Relaxed structures from a DFT study of the reaction Hf(NEtMe)4 → Hf(NEtMe)3* + NEtMe* (dissociative adsorption) on bare wurtzite ZnO(10-10)

They can include metastable forms and reference structures, such as a clean host or a free molecule. Learned potentials proposed many of the starting structures, and made any amorphous part.

A slab (C12H32HfN4O64Zn64), relaxed in r2SCAN+rVV10 with the first 64 atoms held:
177
Lattice="12.9027 0 0 0 10.3924 0 0 0 32.5" pbc="T T F"
O 1.611 1.972 6
O 4.837 1.972 6
O 8.062 1.972 6
O 11.288 1.972 6
O 1.611 7.168 6
O 4.837 7.168 6
O 8.062 7.168 6
O 11.288 7.168 6
Zn 1.607 0.163 6.344
Zn 4.833 0.163 6.344
Zn 8.059 0.163 6.344
Zn 11.284 0.163 6.344
Zn 1.607 5.359 6.344
Zn 4.833 5.359 6.344
Zn 8.059 5.359 6.344
Zn 11.284 5.359 6.344
Zn 3.224 2.578 6.815
Zn 6.45 2.578 6.815
Zn 9.675 2.578 6.815
Zn 12.901 2.578 6.815
Zn 3.224 7.774 6.815
Zn 6.45 7.774 6.815
Zn 9.675 7.774 6.815
Zn 12.901 7.774 6.815
O 3.22 4.541 6.964
O 6.446 4.541 6.964
O 9.671 4.541 6.964
O 12.897 4.541 6.964
O 3.22 9.737 6.964
O 6.446 9.737 6.964
O 9.671 9.737 6.964
O 12.897 9.737 6.964
O 0.003 1.941 8.765
O 3.228 1.941 8.765
O 6.454 1.941 8.765
O 9.68 1.941 8.765
O 0.003 7.137 8.765
O 3.228 7.137 8.765
O 6.454 7.137 8.765
O 9.68 7.137 8.765
Zn -0.001 5.179 8.878
Zn 3.225 5.179 8.878
Zn 6.45 5.179 8.878
Zn 9.676 5.179 8.878
Zn -0.001 10.376 8.878
Zn 3.225 10.376 8.878
Zn 6.45 10.376 8.878
Zn 9.676 10.376 8.878
Zn 1.616 2.556 9.675
Zn 4.841 2.556 9.675
Zn 8.067 2.556 9.675
Zn 11.293 2.556 9.675
Zn 1.616 7.752 9.675
Zn 4.841 7.752 9.675
Zn 8.067 7.752 9.675
Zn 11.293 7.752 9.675
O 1.612 4.53 9.758
O 4.838 4.53 9.758
O 8.064 4.53 9.758
O 11.289 4.53 9.758
O 1.612 9.726 9.758
O 4.838 9.726 9.758
O 8.064 9.726 9.758
O 11.289 9.726 9.758
O 1.624 1.924 11.547
O 11.297 1.942 11.549
O 4.817 1.94 11.571
O 8.056 1.909 11.564
Zn 1.647 5.199 11.61
Zn 4.841 5.166 11.643
Zn 8.049 5.178 11.628
Zn 11.257 5.181 11.624
O 4.823 7.145 11.583
O 11.28 7.144 11.557
O 1.58 7.163 11.578
O 8.082 7.154 11.57
Zn 1.648 10.349 11.608
Zn 4.856 10.355 11.644
Zn 11.264 10.37 11.595
Zn 8.096 10.323 11.676
Zn 9.674 2.53 12.449
Zn 6.442 2.576 12.443
Zn 0.026 2.654 12.376
O 12.895 9.685 12.434
Zn 3.197 2.591 12.492
O 9.657 4.494 12.505
O 0.008 4.599 12.481
Zn 3.189 7.767 12.491
Zn 6.459 7.766 12.468
Zn 9.705 7.811 12.498
O 6.452 4.541 12.56
O 3.226 4.556 12.552
Zn 12.86 7.71 12.562
O 3.232 9.735 12.555
O 6.463 9.73 12.565
O 9.737 9.782 12.648
Zn 12.882 0.073 14.148
O 12.851 2.015 14.237
O 9.678 7.161 14.33
O 3.183 1.945 14.379
O 6.423 1.92 14.362
O 9.73 1.913 14.392
Zn 0.128 5.16 14.392
Zn 9.564 5.193 14.381
O 6.453 7.15 14.389
O 3.13 7.161 14.4
Zn 3.184 5.155 14.5
Zn 6.445 5.174 14.516
O 12.837 7.167 14.465
Zn 6.486 10.336 14.517
Zn 3.249 10.377 14.452
Zn 9.853 10.316 14.624
Zn 11.291 2.896 14.892
Zn 8.069 2.683 14.954
Zn 4.804 2.766 14.955
Zn 4.801 7.911 14.976
Zn 8.088 7.918 15.104
O 11.293 4.729 15.165
O 1.528 9.863 15.236
Zn 1.537 2.566 15.308
O 1.613 4.474 15.324
O 8.055 4.501 15.304
O 4.819 4.579 15.323
Zn 1.553 7.818 15.349
O 4.833 9.74 15.321
O 8.15 9.789 15.3
Zn 11.247 7.032 15.58
O 11.596 10.05 15.644
H 3.663 6.691 16.844
H 8.407 7.011 16.882
Hf 0.215 10.057 16.919
N 1.134 1.676 17.121
H 9.232 8.616 17.116
H 3.127 1.034 17.182
H 3.209 9.222 17.172
H 12.147 2.615 17.3
N 10.517 6.977 17.34
N 1.385 8.182 17.342
H 2.912 2.746 17.542
C 9.228 7.577 17.451
H 9.751 5.015 17.639
C 2.49 1.743 17.725
H 0.613 3.668 17.673
H 11.492 5.173 17.699
H 10.363 0.082 17.802
C 0.234 2.643 17.778
H 1.116 6.116 17.813
C 3.691 7.228 17.8
C 2.768 8.444 17.805
C 10.566 5.672 17.996
H 12.591 7.156 18.046
H 4.719 7.541 17.997
C 0.774 7.105 18.14
H 8.831 7.583 18.474
H 3.415 6.499 18.563
N 12.179 10.053 18.747
H 0.074 2.413 18.835
H 2.741 8.835 18.834
C 10.742 10.328 18.82
C 2.571 1.463 19.22
H 1.026 7.214 19.202
H 10.235 9.433 19.211
H 10.761 2.067 19.276
H 2.1 0.514 19.479
H 3.617 1.416 19.527
C 10.518 5.752 19.521
C 10.343 1.139 19.671
H 9.255 1.238 19.68
H 2.088 2.245 19.806
H 9.584 6.182 19.885
H 11.34 6.365 19.9
H 10.604 4.752 19.956
H 0.819 9.287 19.95
C 12.697 9.652 20.037
H 12.096 8.836 20.467
H 10.67 1.032 20.707
H 12.708 0.079 20.769

A slab (C12H32HfN4O64Zn64), relaxed in r2SCAN+rVV10 with the first 64 atoms held:
177
Lattice="12.9027 0 0 0 10.3924 0 0 0 32.5" pbc="T T F"
O 1.611 1.972 6
O 4.837 1.972 6
O 8.062 1.972 6
O 11.288 1.972 6
O 1.611 7.168 6
O 4.837 7.168 6
O 8.062 7.168 6
O 11.288 7.168 6
Zn 1.607 0.163 6.344
Zn 4.833 0.163 6.344
Zn 8.059 0.163 6.344
Zn 11.284 0.163 6.344
Zn 1.607 5.359 6.344
Zn 4.833 5.359 6.344
Zn 8.059 5.359 6.344
Zn 11.284 5.359 6.344
Zn 3.224 2.578 6.815
Zn 6.45 2.578 6.815
Zn 9.675 2.578 6.815
Zn 12.901 2.578 6.815
Zn 3.224 7.774 6.815
Zn 6.45 7.774 6.815
Zn 9.675 7.774 6.815
Zn 12.901 7.774 6.815
O 3.22 4.541 6.964
O 6.446 4.541 6.964
O 9.671 4.541 6.964
O 12.897 4.541 6.964
O 3.22 9.737 6.964
O 6.446 9.737 6.964
O 9.671 9.737 6.964
O 12.897 9.737 6.964
O 0.003 1.941 8.765
O 3.228 1.941 8.765
O 6.454 1.941 8.765
O 9.68 1.941 8.765
O 0.003 7.137 8.765
O 3.228 7.137 8.765
O 6.454 7.137 8.765
O 9.68 7.137 8.765
Zn -0.001 5.179 8.878
Zn 3.225 5.179 8.878
Zn 6.45 5.179 8.878
Zn 9.676 5.179 8.878
Zn -0.001 10.376 8.878
Zn 3.225 10.376 8.878
Zn 6.45 10.376 8.878
Zn 9.676 10.376 8.878
Zn 1.616 2.556 9.675
Zn 4.841 2.556 9.675
Zn 8.067 2.556 9.675
Zn 11.293 2.556 9.675
Zn 1.616 7.752 9.675
Zn 4.841 7.752 9.675
Zn 8.067 7.752 9.675
Zn 11.293 7.752 9.675
O 1.612 4.53 9.758
O 4.838 4.53 9.758
O 8.064 4.53 9.758
O 11.289 4.53 9.758
O 1.612 9.726 9.758
O 4.838 9.726 9.758
O 8.064 9.726 9.758
O 11.289 9.726 9.758
O 1.628 1.924 11.545
O 11.295 1.94 11.548
O 4.816 1.94 11.571
O 8.053 1.909 11.564
Zn 1.654 5.202 11.607
Zn 4.842 5.168 11.643
Zn 8.043 5.181 11.625
Zn 11.257 5.184 11.623
O 4.825 7.148 11.588
O 11.277 7.147 11.56
O 1.585 7.165 11.578
O 8.081 7.156 11.573
Zn 1.653 10.348 11.607
Zn 4.856 10.354 11.645
Zn 11.261 10.368 11.596
Zn 8.092 10.322 11.676
Zn 9.671 2.53 12.444
Zn 6.439 2.578 12.444
Zn 0.028 2.651 12.367
O 12.897 9.687 12.428
Zn 3.199 2.593 12.495
O 9.653 4.494 12.494
O 0.012 4.596 12.465
Zn 3.191 7.767 12.501
Zn 6.461 7.766 12.48
Zn 9.702 7.81 12.509
O 6.45 4.544 12.562
O 3.228 4.558 12.556
Zn 12.863 7.714 12.557
O 3.233 9.736 12.56
O 6.461 9.73 12.57
O 9.733 9.781 12.647
Zn 12.886 0.075 14.141
O 12.855 2.018 14.231
O 9.668 7.163 14.344
O 3.182 1.946 14.382
O 6.419 1.92 14.361
O 9.731 1.916 14.388
Zn 0.146 5.161 14.369
Zn 9.549 5.194 14.363
O 3.13 7.166 14.413
O 6.462 7.156 14.405
Zn 3.188 5.159 14.505
Zn 6.445 5.179 14.52
O 12.847 7.166 14.456
Zn 6.482 10.336 14.521
Zn 3.247 10.377 14.458
Zn 9.849 10.317 14.62
Zn 11.293 2.905 14.87
Zn 8.067 2.677 14.951
Zn 4.803 2.769 14.958
Zn 4.804 7.911 14.987
O 11.297 4.742 15.117
Zn 8.091 7.931 15.142
O 1.525 9.861 15.241
Zn 1.536 2.569 15.31
O 1.614 4.477 15.325
O 8.054 4.496 15.301
O 4.821 4.581 15.327
O 4.83 9.742 15.328
O 8.148 9.803 15.309
Zn 1.548 7.816 15.365
Zn 11.256 6.995 15.569
O 11.591 10.042 15.622
H 3.637 6.709 16.879
Hf 0.195 10.053 16.91
H 8.461 7.25 16.974
N 1.114 1.68 17.112
H 3.099 1.017 17.203
H 9.503 8.717 17.191
H 3.167 9.244 17.185
H 12.14 2.651 17.267
N 10.562 6.922 17.349
H 9.548 5.06 17.441
N 1.353 8.184 17.364
H 11.296 4.988 17.528
C 9.379 7.686 17.527
H 2.895 2.727 17.575
H 10.529 0.76 17.713
C 2.46 1.727 17.741
H 0.613 3.664 17.704
C 0.214 2.644 17.771
C 3.673 7.262 17.826
C 2.734 8.467 17.825
C 10.434 5.562 17.874
H 1.166 6.127 17.9
H 4.7 7.594 18
H 12.582 7.096 18.051
C 0.764 7.107 18.181
H 3.421 6.543 18.607
H 9.017 7.719 18.564
C 10.806 0.427 18.718
N 12.104 10.157 18.705
H 0.02 2.393 18.818
H 2.702 8.865 18.851
H 10.003 10.157 19.06
C 2.506 1.433 19.235
H 0.978 7.268 19.246
H 10.81 1.312 19.374
C 10.369 5.464 19.396
H 2 0.498 19.479
H 3.545 1.349 19.56
H 10.219 4.422 19.692
H 2.039 2.226 19.819
H 9.545 6.042 19.821
H 11.297 5.813 19.853
H 0.612 9.314 19.97
C 12.526 9.779 20.041
H 11.334 7.986 20.068
H 12.653 0.287 20.669
C 11.58 8.807 20.741
H 10.651 9.292 21.043
H 12.047 8.4 21.64

A slab (C12H32HfN4O64Zn64), relaxed in r2SCAN+rVV10 with the first 64 atoms held:
177
Lattice="12.9027 0 0 0 10.3924 0 0 0 32.5" pbc="T T F"
O 1.611 1.972 6
O 4.837 1.972 6
O 8.062 1.972 6
O 11.288 1.972 6
O 1.611 7.168 6
O 4.837 7.168 6
O 8.062 7.168 6
O 11.288 7.168 6
Zn 1.607 0.163 6.344
Zn 4.833 0.163 6.344
Zn 8.059 0.163 6.344
Zn 11.284 0.163 6.344
Zn 1.607 5.359 6.344
Zn 4.833 5.359 6.344
Zn 8.059 5.359 6.344
Zn 11.284 5.359 6.344
Zn 3.224 2.578 6.815
Zn 6.45 2.578 6.815
Zn 9.676 2.578 6.815
Zn 12.901 2.578 6.815
Zn 3.224 7.774 6.815
Zn 6.45 7.774 6.815
Zn 9.676 7.774 6.815
Zn 12.901 7.774 6.815
O 3.22 4.541 6.964
O 6.446 4.541 6.964
O 9.672 4.541 6.964
O 12.897 4.541 6.964
O 3.22 9.737 6.964
O 6.446 9.737 6.964
O 9.672 9.737 6.964
O 12.897 9.737 6.964
O 0.003 1.941 8.765
O 3.228 1.941 8.765
O 6.454 1.941 8.765
O 9.68 1.941 8.765
O 0.003 7.137 8.765
O 3.228 7.137 8.765
O 6.454 7.137 8.765
O 9.68 7.137 8.765
Zn -0.001 5.179 8.878
Zn 3.225 5.179 8.878
Zn 6.45 5.179 8.878
Zn 9.676 5.179 8.878
Zn -0.001 10.376 8.878
Zn 3.225 10.376 8.878
Zn 6.45 10.376 8.878
Zn 9.676 10.376 8.878
Zn 1.616 2.556 9.675
Zn 4.841 2.556 9.675
Zn 8.067 2.556 9.675
Zn 11.293 2.556 9.675
Zn 1.616 7.752 9.675
Zn 4.841 7.752 9.675
Zn 8.067 7.752 9.675
Zn 11.293 7.752 9.675
O 1.612 4.53 9.758
O 4.838 4.53 9.758
O 8.064 4.53 9.758
O 11.289 4.53 9.758
O 1.612 9.726 9.758
O 4.838 9.726 9.758
O 8.064 9.726 9.758
O 11.289 9.726 9.758
O 1.596 7.131 11.529
O 4.858 7.141 11.546
Zn 1.586 0.002 11.591
O 4.853 1.931 11.566
O 8.085 1.928 11.569
O 11.296 1.919 11.555
O 1.581 1.96 11.565
Zn 1.614 5.168 11.628
Zn 4.861 5.171 11.633
Zn 8.06 5.178 11.642
Zn 11.282 5.179 11.631
O 8.035 7.159 11.606
O 11.319 7.154 11.586
Zn 8.054 10.34 11.645
Zn 11.282 10.341 11.625
Zn 4.878 10.351 11.619
Zn 3.22 2.581 12.405
Zn 3.217 7.793 12.392
Zn 6.476 2.575 12.454
Zn 9.709 2.589 12.481
Zn 12.859 2.629 12.474
O 3.236 4.523 12.498
O 9.675 4.551 12.541
O 12.899 4.581 12.546
Zn 9.692 7.744 12.484
O 0.017 9.687 12.521
O 9.682 9.716 12.543
O 3.195 9.779 12.504
O 6.458 4.539 12.567
Zn 0.045 7.697 12.564
Zn 6.401 7.766 12.564
O 6.448 9.737 12.589
O 3.175 7.229 14.204
O 0.037 1.895 14.325
O 3.214 1.888 14.337
Zn 0.018 10.347 14.304
Zn 3.468 10.365 14.312
O 6.45 1.9 14.374
O 9.702 1.944 14.364
Zn 3.235 5.289 14.374
O 9.715 7.119 14.395
Zn 9.62 10.378 14.418
Zn 9.732 5.11 14.501
Zn 6.446 5.209 14.511
Zn 12.885 5.204 14.49
O 0.122 7.206 14.484
O 6.334 7.181 14.497
Zn 6.449 10.297 14.563
Zn 1.615 2.791 14.898
Zn 4.835 2.768 14.917
Zn 8.076 2.759 14.942
Zn 8.047 7.866 14.986
O 1.652 4.6 15.223
O 4.797 4.571 15.25
Zn 11.323 7.772 15.25
O 11.33 4.45 15.292
O 8.068 4.574 15.31
O 8.092 9.698 15.346
O 11.265 9.798 15.294
Zn 11.337 2.539 15.377
O 4.819 9.712 15.369
Zn 1.774 7.746 15.507
Zn 4.653 7.778 15.462
O 1.073 9.695 15.923
H 9.521 0.57 16.909
N 3.241 7.497 16.921
H 0.511 3.615 16.951
H 2.945 5.416 16.979
Hf 12.404 9.887 17.078
N 11.409 1.545 17.163
H 0.418 6.841 17.323
N 11.499 7.881 17.291
H 9.498 8.562 17.308
H 5.346 5.741 17.44
H 11.9 5.815 17.354
H 3.309 9.555 17.35
H 1.112 2.033 17.532
H 9.413 2.243 17.484
H 9.672 6.798 17.45
C 10.001 1.314 17.551
C 3.257 6.215 17.654
C 0.495 2.908 17.784
C 12.32 6.744 17.769
C 10.106 7.765 17.75
C 3.252 8.606 17.88
C 11.981 2.5 18.137
H 11.353 3.403 18.164
C 4.616 5.866 18.245
H 2.507 6.262 18.461
H 2.338 8.589 18.485
H 9.92 0.978 18.594
H 0.987 3.402 18.624
H 4.108 8.556 18.563
H 4.563 4.916 18.783
H 10.008 7.839 18.839
H 2.023 0.365 18.945
H 4.974 6.624 18.945
H 11.951 2.061 19.141
N 0.062 10.08 19.074
C 12.479 6.617 19.275
H 0.173 5.73 19.5
H 10.953 9.637 19.529
C 1.245 0.254 19.705
H 0.086 7.487 19.688
H 11.518 6.499 19.78
C 11.882 9.927 20.03
H 1.021 1.271 20.07
H 11.677 0.47 20.576
H 1.986 8.804 20.6
H 12.076 9.151 20.782
C 1.803 9.843 20.879
H 2.749 10.277 21.208
H 1.124 9.852 21.733
